Relaxed structures from a DFT study of the 180° domain wall on (11-20) in wurtzite Al0.500Ga0.500N

They can include metastable forms and reference structures, such as a clean host or a free molecule. Learned potentials proposed many of the starting structures, and made any amorphous part.

The alloy with the wall at one place (60 Al, 60 Ga and 120 N atoms), relaxed in r2SCAN+rVV10:
240
Lattice="10.1654 0 -0.0002 0 10.8717 0.0002 -0.0008 2.7175 23.6309" pbc="T T T"
N 2.813 2.993 0.839
N 7.921 3.011 0.785
Ga 9.915 3.006 0.844
Al 2.271 4.771 0.841
N 5.436 4.843 0.838
Al 7.347 4.778 0.818
Al 4.811 8.447 0.84
N 7.958 8.428 0.827
N 2.901 8.497 0.833
Ga 9.927 8.46 0.847
Al 2.269 10.243 0.825
N 5.409 10.2 0.83
Ga 7.382 10.231 0.836
N 0.355 10.274 0.836
Ga 4.806 3.04 0.858
N 0.365 4.808 0.875
N 2.92 5.694 2.339
N 7.991 5.691 2.332
N 2.835 0.276 2.374
N 0.374 2.037 2.383
Al 2.263 2.074 2.377
N 5.404 2.092 2.421
Ga 7.344 2.073 2.364
Al 4.801 5.72 2.364
Al 9.878 5.71 2.371
N 0.34 7.479 2.395
Ga 2.282 7.527 2.38
N 5.365 7.521 2.385
Ga 7.318 7.512 2.379
Ga 4.782 11.135 2.386
N 8.015 11.124 2.425
Al 9.912 11.14 2.385
N 2.887 2.941 3.945
N 0.317 4.822 3.919
Ga 2.266 4.789 3.936
N 5.378 4.777 3.897
Ga 7.331 4.808 3.942
Al 4.818 8.441 3.949
Al 2.269 10.255 3.947
Al 4.784 2.987 3.956
N 7.966 2.987 3.95
Ga 9.903 2.975 3.957
N 7.924 8.443 3.979
Ga 9.874 8.446 3.954
N 2.92 8.481 3.958
N 5.45 10.227 3.982
Al 7.351 10.24 3.962
N 0.367 10.278 3.956
N 0.392 2.044 5.526
Al 2.291 2.08 5.521
N 5.361 2.089 5.515
Ga 7.324 2.074 5.521
N 2.865 5.683 5.547
Ga 4.81 5.701 5.51
Ga 9.872 5.705 5.532
N 0.335 7.531 5.529
Ga 2.271 7.528 5.52
N 5.442 7.535 5.479
Al 7.336 7.53 5.518
N 7.99 11.113 5.514
Al 9.894 11.148 5.512
N 2.91 11.163 5.478
Al 4.809 11.15 5.504
N 7.916 5.736 5.553
N 5.463 10.275 7.04
N 2.876 2.995 7.091
Al 4.787 2.992 7.077
N 7.961 3.03 7.077
Ga 9.905 2.982 7.095
N 0.37 4.821 7.133
Al 2.263 4.793 7.092
N 5.453 4.758 7.087
Al 7.347 4.808 7.097
N 2.863 8.422 7.131
Ga 4.812 8.443 7.079
N 7.926 8.448 7.051
Ga 9.877 8.438 7.114
Al 7.362 10.248 7.075
N 0.303 10.287 7.088
Ga 2.253 10.258 7.075
N 5.399 2.114 8.623
Ga 7.342 2.084 8.649
N 2.852 5.723 8.619
Ga 4.813 11.143 8.648
N 7.975 11.11 8.644
N 0.37 2.039 8.671
Al 2.265 2.094 8.652
Ga 4.801 5.706 8.655
N 7.984 5.672 8.656
Al 9.888 5.717 8.666
N 0.35 7.505 8.706
Al 2.255 7.515 8.661
N 5.413 7.542 8.682
Ga 7.354 7.517 8.651
Al 9.88 11.142 8.66
N 2.872 11.189 8.657
N 2.837 2.952 10.239
Ga 4.788 3.007 10.236
N 7.958 3.036 10.219
Ga 9.894 2.993 10.242
N 0.305 4.845 10.235
Ga 2.24 4.798 10.222
Al 7.356 4.811 10.229
N 2.913 8.421 10.186
Al 4.804 8.428 10.226
Al 9.896 8.427 10.244
N 8.011 8.463 10.217
N 0.296 10.227 10.213
Ga 2.241 10.241 10.228
N 5.469 10.19 10.223
Al 7.366 10.23 10.21
N 5.462 4.824 10.258
N 5.383 7.501 11.738
N 7.997 11.137 11.715
N 0.341 2.044 11.808
Al 2.252 2.048 11.786
N 5.419 2.07 11.782
Ga 7.388 2.064 11.771
N 2.916 5.716 11.761
Al 4.82 5.734 11.762
N 7.976 5.676 11.772
Al 9.89 5.741 11.775
N 0.296 7.515 11.787
Ga 2.292 7.51 11.77
Ga 7.37 7.488 11.751
Ga 4.819 11.147 11.77
N 2.832 11.155 11.818
Al 9.904 11.156 11.753
Al 0.424 3.003 13.432
N 2.347 2.955 13.445
Ga 2.961 4.765 13.448
N 4.936 4.815 13.392
Al 8.077 4.769 13.426
N 9.998 4.767 13.389
Ga 5.468 8.445 13.437
N 7.432 8.432 13.438
Al 0.444 8.456 13.417
Ga 8.043 10.23 13.433
N 10.03 10.216 13.379
Ga 5.512 3.011 13.467
N 7.492 3.011 13.466
N 2.355 8.462 13.47
Al 2.959 10.226 13.453
N 4.866 10.25 13.489
N 10.012 7.54 14.934
Ga 0.46 11.16 14.95
Al 2.987 2.082 14.978
N 4.881 2.072 15.031
Al 8.056 2.097 14.991
N 9.946 2.103 14.95
Ga 0.445 5.702 14.966
N 2.389 5.732 15.018
Ga 5.536 5.7 14.981
N 7.484 5.658 14.974
Al 2.967 7.524 14.979
N 4.851 7.505 14.994
Ga 8.079 7.503 14.983
N 2.409 11.16 14.988
Al 5.502 11.163 14.989
N 7.395 11.201 14.972
N 2.384 3.008 16.513
N 4.877 4.747 16.547
Al 2.981 4.797 16.549
Al 8.062 4.787 16.547
N 2.402 8.459 16.521
Al 2.999 10.249 16.536
N 9.979 10.25 16.528
Ga 0.431 2.996 16.556
Al 5.529 2.98 16.56
N 7.441 2.99 16.559
N 9.951 4.828 16.573
Ga 0.452 8.427 16.551
Ga 5.516 8.442 16.557
N 7.463 8.405 16.589
N 4.901 10.291 16.558
Ga 8.044 10.254 16.55
Ga 2.999 2.091 18.118
N 4.96 2.089 18.125
Al 8.036 2.088 18.125
Al 0.429 5.705 18.109
N 2.326 5.678 18.081
Ga 5.535 5.689 18.11
N 7.482 5.727 18.078
Ga 2.961 7.516 18.127
N 4.899 7.51 18.134
Al 8.083 7.517 18.13
N 9.986 7.497 18.148
N 2.376 11.126 18.075
Ga 0.432 11.151 18.118
Al 5.529 11.159 18.114
N 9.939 2.105 18.156
N 7.427 11.166 18.153
N 10.027 4.78 19.647
Al 0.425 2.988 19.69
N 2.319 2.96 19.718
Al 5.53 2.979 19.685
N 7.426 2.955 19.693
Ga 2.972 4.794 19.692
N 4.925 4.759 19.692
Ga 8.074 4.793 19.681
Al 0.42 8.418 19.688
N 2.318 8.4 19.739
Ga 5.548 8.429 19.7
N 7.502 8.423 19.689
Ga 2.984 10.228 19.68
Al 8.06 10.238 19.674
N 9.956 10.195 19.679
N 4.927 10.259 19.65
N 9.948 7.526 21.226
Ga 0.436 11.164 21.239
N 7.479 11.178 21.209
N 4.854 12.978 21.214
Ga 0.448 5.707 21.252
N 2.391 5.734 21.3
Ga 5.527 5.721 21.269
N 7.475 5.732 21.281
Al 2.985 7.517 21.276
N 4.873 7.549 21.296
Al 8.065 7.518 21.258
N 2.379 11.192 21.252
Ga 5.53 11.163 21.26
Al 2.967 12.976 21.27
Al 8.071 12.967 21.254
N 9.964 13.002 21.259
Al 0.432 3.01 22.799
N 2.354 3.012 22.8
Ga 5.489 3.018 22.787
N 7.471 3.024 22.767
Al 2.948 4.783 22.824
N 4.85 4.803 22.812
Al 8.064 4.784 22.793
N 9.97 4.754 22.795
Ga 0.427 8.435 22.793
N 2.409 8.391 22.823
N 7.43 8.389 22.785
Al 5.517 8.453 22.809
Ga 2.967 10.214 22.801
N 4.961 10.223 22.845
Ga 8.033 10.201 22.775
N 10.007 10.233 22.798

The alloy with the wall at one place (60 Al, 60 Ga and 120 N atoms), relaxed in r2SCAN+rVV10:
240
Lattice="10.1654 0 -0.0001 0 10.8717 0.0003 -0.0004 2.7177 23.6307" pbc="T T T"
N 2.841 2.954 0.818
Ga 4.823 3.004 0.842
Al 9.882 3.009 0.842
N 0.266 4.777 0.774
Ga 2.25 4.762 0.835
N 5.441 4.804 0.797
Al 7.356 4.771 0.829
Al 9.92 8.448 0.815
N 2.837 8.458 0.843
Ga 4.815 8.456 0.829
N 0.348 10.208 0.791
Al 2.263 10.23 0.83
Ga 7.378 10.225 0.848
N 7.962 3.012 0.884
N 8.015 8.436 0.856
N 5.401 10.262 0.867
N 0.364 7.533 2.336
N 2.874 0.285 2.363
Al 4.776 0.292 2.375
N 7.966 0.335 2.39
Ga 9.903 0.288 2.354
N 0.379 2.119 2.354
Al 2.268 2.081 2.369
N 5.434 2.06 2.416
Al 7.33 2.1 2.393
N 2.839 5.731 2.401
Ga 4.788 5.692 2.373
N 7.929 5.66 2.38
Ga 9.873 5.71 2.362
Al 2.25 7.523 2.36
N 5.415 7.514 2.383
Ga 7.344 7.503 2.391
N 2.903 3.013 3.899
N 5.45 4.749 3.938
Al 2.256 4.792 3.935
Al 7.341 4.792 3.95
N 2.831 8.443 3.909
Ga 9.89 8.431 3.941
Al 2.281 10.249 3.925
N 0.389 10.252 3.94
N 5.369 10.29 3.938
Al 4.81 2.979 3.953
N 7.908 2.988 3.964
Ga 9.869 2.999 3.952
N 0.362 4.828 3.972
Ga 4.782 8.44 3.958
N 7.945 8.423 3.99
Ga 7.317 10.254 3.953
Ga 2.278 2.088 5.508
N 5.41 2.09 5.519
Al 7.324 2.091 5.525
N 2.86 5.682 5.476
Ga 4.803 5.694 5.503
N 7.971 5.725 5.472
Al 9.871 5.703 5.505
Ga 2.232 7.515 5.511
N 5.468 7.513 5.517
Al 7.364 7.518 5.534
N 2.917 11.122 5.47
Ga 9.867 11.148 5.509
Al 4.811 11.161 5.511
N 7.918 11.172 5.55
N 0.331 2.104 5.553
N 0.283 7.495 5.553
N 0.286 4.779 7.04
N 5.448 10.26 7.041
N 2.916 2.967 7.125
Al 4.809 2.979 7.08
N 7.977 2.95 7.076
Al 9.873 2.991 7.087
Ga 2.244 4.791 7.087
N 5.399 4.763 7.088
Ga 7.348 4.798 7.077
N 2.869 8.395 7.118
Ga 4.81 8.43 7.091
N 7.951 8.427 7.1
Al 9.858 8.417 7.086
N 0.306 10.193 7.078
Ga 2.252 10.236 7.065
Al 7.342 10.232 7.079
N 0.352 2.132 8.646
N 5.468 2.106 8.617
Al 7.353 2.097 8.646
Ga 9.874 5.711 8.648
N 0.365 7.534 8.614
N 2.863 11.201 8.633
Ga 4.805 11.158 8.646
N 7.918 11.171 8.617
Ga 9.867 11.17 8.643
Al 2.247 2.103 8.668
N 2.841 5.726 8.692
Ga 4.788 5.718 8.663
N 7.93 5.741 8.68
Al 2.252 7.511 8.665
N 5.45 7.542 8.699
Al 7.335 7.525 8.661
N 7.985 3.035 10.146
N 2.825 3.002 10.21
Ga 4.816 3.004 10.189
Al 9.901 3.023 10.188
N 0.363 4.767 10.191
Al 2.268 4.778 10.211
N 5.455 4.789 10.206
Al 7.357 4.79 10.195
N 2.88 8.388 10.19
Al 4.795 8.446 10.206
N 7.919 8.393 10.206
Ga 9.899 8.445 10.188
N 0.323 10.243 10.195
Ga 2.3 10.211 10.184
N 5.348 10.216 10.238
Ga 7.339 10.207 10.184
N 10.019 2.136 11.85
N 7.487 5.73 11.823
N 4.862 2.033 11.868
Al 2.957 2.083 11.859
Ga 8.036 2.085 11.851
Ga 0.423 5.733 11.869
N 2.421 5.71 11.853
Ga 5.498 5.75 11.885
Al 2.973 7.488 11.851
Al 8.05 7.497 11.858
N 9.958 7.527 11.898
N 4.883 7.56 11.866
Ga 0.417 11.188 11.873
N 2.39 11.192 11.852
Al 5.486 11.158 11.866
N 7.394 11.171 11.86
Al 0.452 2.987 13.407
N 2.356 2.992 13.402
Ga 5.499 2.982 13.416
N 7.437 2.973 13.447
Al 2.972 4.786 13.392
N 4.862 4.809 13.443
Ga 8.065 4.8 13.403
N 10.004 4.756 13.412
Al 0.443 8.431 13.394
N 2.329 8.412 13.357
Al 5.52 8.435 13.391
N 7.402 8.408 13.364
Ga 3 10.237 13.399
N 4.953 10.235 13.42
Ga 8.041 10.237 13.411
N 9.984 10.202 13.41
N 4.94 7.502 14.928
N 10.005 7.535 14.939
Al 2.97 2.105 14.97
N 4.868 2.062 15.018
Al 8.054 2.082 14.992
N 9.958 2.135 14.971
Ga 0.459 5.701 14.982
N 2.405 5.658 14.971
Al 5.494 5.7 14.982
N 7.386 5.707 14.976
Ga 2.99 7.509 14.958
Ga 8.055 7.524 14.972
Ga 0.428 11.163 14.982
N 2.37 11.19 14.975
Al 5.523 11.158 14.974
N 7.426 11.169 15.014
Al 0.428 2.993 16.538
N 2.329 3.019 16.497
Al 5.512 2.997 16.528
N 7.414 2.95 16.547
Al 2.988 4.795 16.542
N 4.899 4.795 16.538
Ga 5.531 8.415 16.537
Ga 2.989 10.242 16.545
N 4.929 10.251 16.508
Al 8.045 10.252 16.546
Ga 8.04 4.797 16.551
N 9.987 4.774 16.554
Ga 0.428 8.428 16.555
N 2.377 8.402 16.565
N 7.483 8.452 16.586
N 9.936 10.25 16.552
Ga 2.965 2.107 18.099
N 4.908 2.117 18.071
Al 8.063 2.092 18.103
N 9.968 2.136 18.109
Ga 0.456 5.708 18.127
N 2.413 5.708 18.104
Al 5.492 5.703 18.098
N 7.392 5.753 18.116
Al 2.974 7.513 18.114
N 4.865 7.484 18.11
Al 8.057 7.521 18.125
N 2.373 11.136 18.145
Ga 0.427 11.159 18.131
Ga 5.526 11.155 18.113
N 7.48 11.17 18.09
N 9.952 7.532 18.161
N 4.872 4.82 19.645
N 2.338 8.437 19.636
Al 0.42 2.984 19.685
N 2.315 3.04 19.672
Ga 5.53 2.994 19.673
N 7.482 2.952 19.68
Al 2.972 4.805 19.672
Ga 8.061 4.808 19.678
N 10 4.77 19.701
Al 0.433 8.429 19.693
Ga 5.52 8.429 19.677
N 7.469 8.391 19.69
Al 2.963 10.228 19.679
Ga 8.07 10.238 19.682
N 10.013 10.223 19.732
N 4.866 10.258 19.708
N 2.389 5.671 21.247
Ga 5.517 5.72 21.245
Ga 2.975 7.516 21.242
N 2.314 11.131 21.204
N 7.405 11.188 21.249
N 4.891 12.903 21.235
Al 8.082 12.948 21.245
Ga 2.955 12.958 21.243
Ga 0.444 5.717 21.282
N 7.459 5.754 21.262
N 4.908 7.549 21.292
Al 8.073 7.529 21.261
N 9.967 7.557 21.253
Al 5.513 11.136 21.252
Al 0.431 11.151 21.268
N 9.986 12.948 21.251
Al 0.431 3.001 22.792
N 2.347 3.012 22.823
Ga 5.49 2.997 22.779
N 7.468 2.971 22.762
Al 2.955 4.769 22.796
N 4.859 4.781 22.78
Ga 8.044 4.78 22.813
N 2.305 8.432 22.785
N 7.447 8.398 22.8
Al 0.404 8.457 22.791
Al 5.53 8.455 22.8
Ga 2.938 10.221 22.783
N 4.933 10.214 22.774
Ga 8.042 10.215 22.791
N 10.031 10.239 22.804
N 10.024 4.769 22.859

The alloy with the wall at one place (60 Al, 60 Ga and 120 N atoms), relaxed in r2SCAN+rVV10:
240
Lattice="10.1654 0 0 0 10.8717 0 -0.0006 2.7183 23.6306" pbc="T T T"
N 2.842 2.953 0.817
Ga 4.824 3.003 0.84
Al 9.883 3.009 0.841
N 0.267 4.776 0.773
Ga 2.251 4.762 0.834
N 5.442 4.803 0.795
Al 7.358 4.77 0.828
Al 9.921 8.448 0.814
N 2.838 8.457 0.843
Ga 4.816 8.456 0.827
N 0.349 10.207 0.791
Al 2.264 10.229 0.83
Ga 7.379 10.224 0.847
N 7.963 3.011 0.883
N 8.016 8.436 0.855
N 5.401 10.262 0.865
N 0.365 7.533 2.335
N 2.876 0.285 2.364
Al 4.777 0.292 2.373
N 7.967 0.334 2.389
Ga 9.904 0.288 2.354
N 0.38 2.119 2.354
Al 2.269 2.081 2.368
N 5.435 2.059 2.414
Al 7.331 2.1 2.392
N 2.84 5.731 2.4
Ga 4.789 5.692 2.37
N 7.93 5.66 2.379
Ga 9.874 5.71 2.36
Al 2.251 7.523 2.359
N 5.416 7.513 2.381
Ga 7.345 7.503 2.39
N 2.904 3.012 3.899
N 5.451 4.748 3.936
Al 2.257 4.792 3.934
Al 7.342 4.792 3.95
N 2.832 8.443 3.909
Ga 9.891 8.431 3.941
Al 2.284 10.249 3.927
N 0.391 10.252 3.94
N 5.371 10.289 3.935
Al 4.812 2.978 3.951
N 7.91 2.987 3.963
Ga 9.871 2.999 3.952
N 0.363 4.828 3.97
Ga 4.783 8.439 3.956
N 7.946 8.423 3.989
Ga 7.319 10.254 3.953
Ga 2.278 2.086 5.506
N 5.412 2.09 5.516
Al 7.326 2.091 5.524
N 2.861 5.682 5.475
Ga 4.803 5.695 5.498
N 7.971 5.724 5.472
Al 9.87 5.705 5.5
Ga 2.231 7.515 5.51
N 5.469 7.513 5.513
Al 7.363 7.517 5.532
N 2.919 11.121 5.474
Ga 9.87 11.149 5.507
Al 4.813 11.162 5.507
N 7.921 11.171 5.55
N 0.332 2.106 5.554
N 0.282 7.497 5.553
N 0.292 4.774 7.033
N 5.455 10.251 7.031
N 2.92 2.971 7.123
Al 4.804 2.981 7.077
N 7.984 2.956 7.076
Al 9.873 2.992 7.094
Ga 2.243 4.789 7.088
N 5.404 4.758 7.083
Ga 7.347 4.796 7.082
N 2.873 8.398 7.118
Ga 4.807 8.43 7.089
N 7.954 8.43 7.099
Al 9.853 8.422 7.089
N 0.319 10.19 7.075
Ga 2.26 10.234 7.079
Al 7.345 10.231 7.085
N 0.355 2.13 8.626
Al 2.272 2.083 8.644
N 5.456 2.102 8.583
Al 7.356 2.075 8.614
Ga 4.805 5.736 8.626
Ga 9.9 5.731 8.609
N 0.345 7.532 8.59
Al 2.251 7.492 8.634
Al 7.346 7.505 8.635
N 2.865 11.196 8.633
Ga 4.849 11.171 8.616
N 7.916 11.175 8.597
Ga 9.901 11.193 8.608
N 2.814 5.728 8.671
N 7.917 5.74 8.662
N 5.438 7.53 8.664
N 7.483 3.025 10.241
Al 0.443 3.02 10.291
N 2.359 3.012 10.295
Ga 5.499 3.009 10.295
Al 2.951 4.78 10.3
N 4.85 4.791 10.312
Al 8.061 4.787 10.281
N 9.973 4.761 10.288
Ga 0.405 8.445 10.301
N 2.39 8.384 10.285
Al 5.518 8.444 10.306
N 7.434 8.393 10.297
Ga 2.966 10.202 10.294
N 4.952 10.212 10.308
Ga 8.002 10.216 10.287
N 9.977 10.246 10.287
N 4.856 2.039 11.833
Al 2.966 2.105 11.827
Ga 8.077 2.097 11.823
N 10.023 2.13 11.839
Ga 0.452 5.712 11.834
N 2.405 5.712 11.845
Ga 5.518 5.728 11.847
N 7.467 5.722 11.797
Al 2.988 7.508 11.825
Al 8.051 7.513 11.827
N 4.877 7.568 11.839
Al 5.503 11.144 11.836
Ga 0.448 11.161 11.84
N 2.383 11.191 11.836
N 7.387 11.168 11.838
N 9.94 7.53 11.874
Al 0.453 2.985 13.416
N 2.364 2.988 13.401
Ga 5.502 2.978 13.415
N 7.445 2.964 13.441
Al 2.973 4.787 13.402
N 4.868 4.813 13.438
Ga 8.064 4.798 13.403
N 10.01 4.759 13.406
Al 0.437 8.425 13.398
N 2.332 8.408 13.359
Al 5.517 8.432 13.395
N 7.405 8.401 13.364
Ga 2.999 10.239 13.409
N 4.958 10.24 13.414
Ga 8.041 10.238 13.412
N 9.991 10.203 13.406
N 4.939 7.5 14.927
N 10.005 7.53 14.94
Al 2.972 2.105 14.968
N 4.871 2.06 15.014
Al 8.055 2.082 14.989
N 9.959 2.132 14.973
Ga 0.458 5.697 14.978
N 2.405 5.658 14.975
Al 5.495 5.698 14.977
N 7.387 5.704 14.973
Ga 2.988 7.508 14.957
Ga 8.054 7.522 14.97
Ga 0.428 11.16 14.978
N 2.371 11.19 14.977
Al 5.525 11.156 14.97
N 7.428 11.167 15.013
N 7.415 2.948 16.546
Al 0.43 2.991 16.54
N 2.331 3.018 16.496
Al 5.514 2.997 16.526
Al 2.99 4.794 16.543
N 4.901 4.795 16.537
Ga 8.041 4.795 16.55
Ga 5.533 8.413 16.536
Ga 2.99 10.24 16.546
N 4.93 10.25 16.505
Al 8.047 10.249 16.546
N 9.988 4.772 16.554
Ga 0.429 8.426 16.555
N 2.377 8.401 16.566
N 7.484 8.45 16.586
N 9.937 10.248 16.552
Ga 2.966 2.105 18.099
N 4.909 2.115 18.068
Al 8.065 2.09 18.102
N 9.969 2.134 18.109
Ga 0.457 5.706 18.125
N 2.415 5.707 18.104
Al 5.494 5.702 18.096
N 7.394 5.751 18.114
Al 2.975 7.512 18.115
N 4.866 7.483 18.109
Al 8.058 7.519 18.124
N 2.374 11.135 18.145
Ga 0.428 11.157 18.13
Ga 5.527 11.154 18.111
N 7.481 11.168 18.088
N 9.953 7.531 18.16
N 4.873 4.819 19.644
N 2.339 8.436 19.636
Al 0.421 2.983 19.685
N 2.316 3.039 19.671
Ga 5.532 2.992 19.671
N 7.483 2.951 19.679
Al 2.973 4.804 19.672
Ga 8.062 4.807 19.677
N 10.001 4.768 19.7
Al 0.435 8.428 19.692
Ga 5.521 8.428 19.676
N 7.47 8.39 19.689
Al 2.964 10.227 19.679
Ga 8.072 10.236 19.681
N 10.015 10.222 19.731
N 4.867 10.257 19.706
N 2.39 5.67 21.246
Ga 5.518 5.719 21.244
Ga 2.976 7.515 21.241
N 2.315 11.13 21.204
Al 5.514 11.135 21.25
N 7.406 11.187 21.248
N 4.893 12.902 21.233
Al 8.084 12.947 21.244
Ga 2.956 12.957 21.243
Ga 0.445 5.716 21.281
N 7.46 5.753 21.261
N 4.909 7.548 21.291
Al 8.075 7.528 21.26
N 9.968 7.556 21.252
Al 0.432 11.15 21.267
N 9.987 12.947 21.251
Al 0.433 3 22.792
N 2.348 3.011 22.823
Ga 5.492 2.996 22.778
N 7.469 2.971 22.761
Al 2.956 4.768 22.795
N 4.86 4.78 22.778
Ga 8.046 4.779 22.812
N 2.306 8.431 22.784
N 7.448 8.397 22.799
Al 0.405 8.456 22.79
Al 5.531 8.454 22.799
Ga 2.939 10.22 22.782
N 4.934 10.213 22.772
Ga 8.043 10.215 22.79
N 10.032 10.238 22.803
N 10.026 4.768 22.859

The alloy with the wall at one place (60 Al, 60 Ga and 120 N atoms), relaxed in r2SCAN+rVV10:
240
Lattice="10.1654 0 0 0 10.8717 0 -0.0006 2.7183 23.6306" pbc="T T T"
N 2.849 2.954 0.823
Ga 4.831 3.004 0.846
Al 9.89 3.009 0.846
N 0.274 4.776 0.779
Ga 2.258 4.762 0.841
N 5.449 4.804 0.802
Al 7.364 4.77 0.834
Al 9.928 8.448 0.82
N 2.845 8.458 0.849
Ga 4.823 8.456 0.833
N 0.356 10.207 0.796
Al 2.271 10.23 0.835
N 7.97 3.011 0.889
N 8.024 8.436 0.86
Ga 7.386 10.225 0.853
N 5.409 10.262 0.872
N 0.372 7.533 2.34
N 2.883 0.285 2.369
Al 4.784 0.292 2.38
N 7.974 0.334 2.395
Ga 9.911 0.288 2.359
N 0.387 2.119 2.359
Al 2.276 2.081 2.373
N 5.442 2.06 2.421
Al 7.338 2.1 2.397
N 2.848 5.731 2.406
Ga 4.796 5.692 2.377
N 7.937 5.66 2.384
Ga 9.881 5.71 2.366
Al 2.259 7.524 2.365
N 5.423 7.514 2.387
Ga 7.353 7.503 2.395
N 2.912 3.013 3.903
N 5.458 4.749 3.943
Al 2.264 4.793 3.94
N 2.839 8.443 3.915
Ga 9.899 8.431 3.946
Al 2.29 10.249 3.931
N 0.398 10.252 3.945
N 5.378 10.29 3.943
Al 4.819 2.979 3.958
N 7.917 2.987 3.969
Ga 9.878 2.999 3.956
N 0.371 4.827 3.975
Al 7.349 4.792 3.954
Ga 4.79 8.44 3.962
N 7.954 8.423 3.993
Ga 7.326 10.254 3.958
Ga 2.287 2.088 5.511
N 5.419 2.09 5.523
Al 7.333 2.09 5.529
N 2.869 5.683 5.482
Ga 4.811 5.695 5.508
N 7.979 5.724 5.476
Al 9.88 5.703 5.508
Ga 2.241 7.516 5.517
N 5.477 7.513 5.521
Al 7.372 7.518 5.537
N 2.925 11.122 5.476
Ga 9.876 11.147 5.513
Al 4.82 11.162 5.516
N 0.34 2.104 5.557
N 0.292 7.495 5.557
N 7.927 11.171 5.555
N 0.297 4.777 7.041
N 5.457 10.261 7.046
N 2.925 2.968 7.128
Al 4.819 2.978 7.086
N 7.986 2.95 7.081
Al 9.883 2.989 7.093
Ga 2.255 4.794 7.094
N 5.408 4.762 7.093
Ga 7.357 4.797 7.08
N 2.878 8.397 7.125
Ga 4.82 8.429 7.097
N 7.961 8.427 7.102
Al 9.87 8.415 7.093
N 0.316 10.192 7.081
Ga 2.262 10.238 7.075
Al 7.352 10.233 7.087
N 5.472 2.114 8.626
Al 7.363 2.096 8.646
Ga 9.886 5.708 8.643
N 0.37 7.538 8.621
N 2.867 11.195 8.647
Ga 4.815 11.159 8.647
N 7.923 11.165 8.626
Ga 9.877 11.163 8.644
N 0.356 2.133 8.651
Al 2.256 2.103 8.663
N 2.847 5.724 8.7
Ga 4.803 5.715 8.666
N 7.934 5.733 8.683
Al 2.263 7.517 8.67
N 5.457 7.546 8.701
Al 7.347 7.524 8.656
N 2.839 3.004 10.227
Ga 4.789 2.99 10.222
N 8.005 3.023 10.177
Al 9.904 2.997 10.223
N 0.374 4.765 10.21
Al 2.259 4.8 10.243
N 5.474 4.793 10.24
Al 7.361 4.802 10.225
N 2.905 8.383 10.228
Al 4.798 8.425 10.238
N 7.937 8.386 10.226
Ga 9.877 8.424 10.226
N 0.352 10.238 10.214
Ga 2.287 10.231 10.23
Ga 7.321 10.224 10.222
N 5.374 10.217 10.259
Ga 7.374 2.077 11.746
N 7.929 5.734 11.743
N 5.401 2.04 11.773
N 0.358 2.124 11.767
Al 2.275 2.086 11.774
N 2.826 5.704 11.787
Ga 4.823 5.74 11.78
Ga 9.917 5.732 11.755
N 0.372 7.529 11.789
Al 2.28 7.486 11.762
Al 7.332 7.492 11.761
N 5.415 7.555 11.773
N 7.967 11.149 11.767
N 2.906 11.209 11.773
Al 4.812 11.158 11.783
Ga 9.931 11.181 11.772
Al 0.442 3.005 13.436
N 2.368 2.997 13.432
Al 2.96 4.767 13.427
Ga 8.031 4.776 13.434
N 10.007 4.755 13.419
Al 0.457 8.446 13.426
N 2.365 8.421 13.4
N 7.425 8.411 13.4
Al 5.522 8.459 13.425
Ga 2.971 10.226 13.446
N 4.968 10.239 13.429
N 10.017 10.194 13.437
Ga 5.478 2.999 13.455
N 7.453 2.966 13.466
N 4.866 4.802 13.476
Ga 8.035 10.212 13.456
N 4.946 7.5 14.932
N 10.011 7.529 14.939
Al 2.976 2.106 14.974
N 4.868 2.056 15.027
Al 8.063 2.079 14.991
N 9.96 2.131 14.977
Ga 0.462 5.7 14.97
N 2.403 5.664 14.981
Al 5.501 5.704 14.983
N 7.386 5.71 14.984
Ga 3.005 7.504 14.968
Ga 8.069 7.517 14.975
Ga 0.435 11.166 14.983
N 2.372 11.199 14.992
Al 5.53 11.158 14.967
N 7.429 11.171 15.023
Al 0.434 2.994 16.544
N 2.335 3.02 16.504
Al 5.519 2.998 16.535
Al 2.993 4.795 16.549
N 4.905 4.796 16.543
Ga 5.542 8.415 16.544
N 4.938 10.251 16.509
N 7.42 2.948 16.551
Ga 8.047 4.793 16.558
N 9.993 4.775 16.553
Ga 0.437 8.427 16.559
N 2.385 8.402 16.574
N 7.493 8.45 16.592
Ga 2.998 10.24 16.556
Al 8.054 10.249 16.555
N 9.943 10.249 16.557
Ga 2.971 2.107 18.105
N 4.915 2.116 18.076
Al 8.07 2.091 18.107
N 9.975 2.135 18.113
Ga 0.463 5.707 18.127
N 2.42 5.708 18.11
Al 5.499 5.702 18.102
N 7.4 5.752 18.12
Al 2.98 7.513 18.122
N 4.873 7.484 18.114
Al 8.065 7.52 18.13
Ga 0.434 11.158 18.135
Ga 5.533 11.155 18.116
N 7.487 11.169 18.096
N 9.96 7.532 18.164
N 2.381 11.137 18.152
N 4.879 4.82 19.65
N 2.345 8.437 19.643
Al 0.427 2.984 19.69
N 2.322 3.04 19.678
Ga 5.538 2.993 19.678
N 7.489 2.951 19.684
Al 2.979 4.805 19.678
Ga 8.069 4.808 19.683
N 10.007 4.77 19.703
Al 0.441 8.428 19.697
Ga 5.528 8.428 19.682
N 7.476 8.39 19.696
Al 2.97 10.228 19.686
Ga 8.078 10.237 19.688
N 10.021 10.223 19.737
N 4.874 10.258 19.712
Ga 2.982 7.516 21.248
N 2.322 11.131 21.21
N 4.899 12.903 21.24
Al 8.09 12.948 21.25
Ga 2.963 12.958 21.249
Ga 0.451 5.716 21.286
N 2.397 5.671 21.252
Ga 5.524 5.72 21.25
N 7.466 5.753 21.267
N 4.915 7.549 21.297
Al 8.081 7.528 21.266
N 9.975 7.556 21.257
Al 5.521 11.136 21.256
Al 0.439 11.151 21.273
N 7.413 11.188 21.254
N 9.994 12.948 21.256
Al 0.439 3 22.797
N 2.355 3.012 22.828
Ga 5.498 2.997 22.784
N 7.475 2.971 22.766
Al 2.963 4.768 22.801
N 4.867 4.781 22.785
Ga 8.052 4.779 22.817
N 2.313 8.432 22.791
N 7.455 8.397 22.804
Al 0.412 8.457 22.795
Al 5.537 8.455 22.805
Ga 2.946 10.221 22.788
N 4.941 10.214 22.778
Ga 8.05 10.215 22.796
N 10.039 10.238 22.808
N 10.032 4.769 22.863
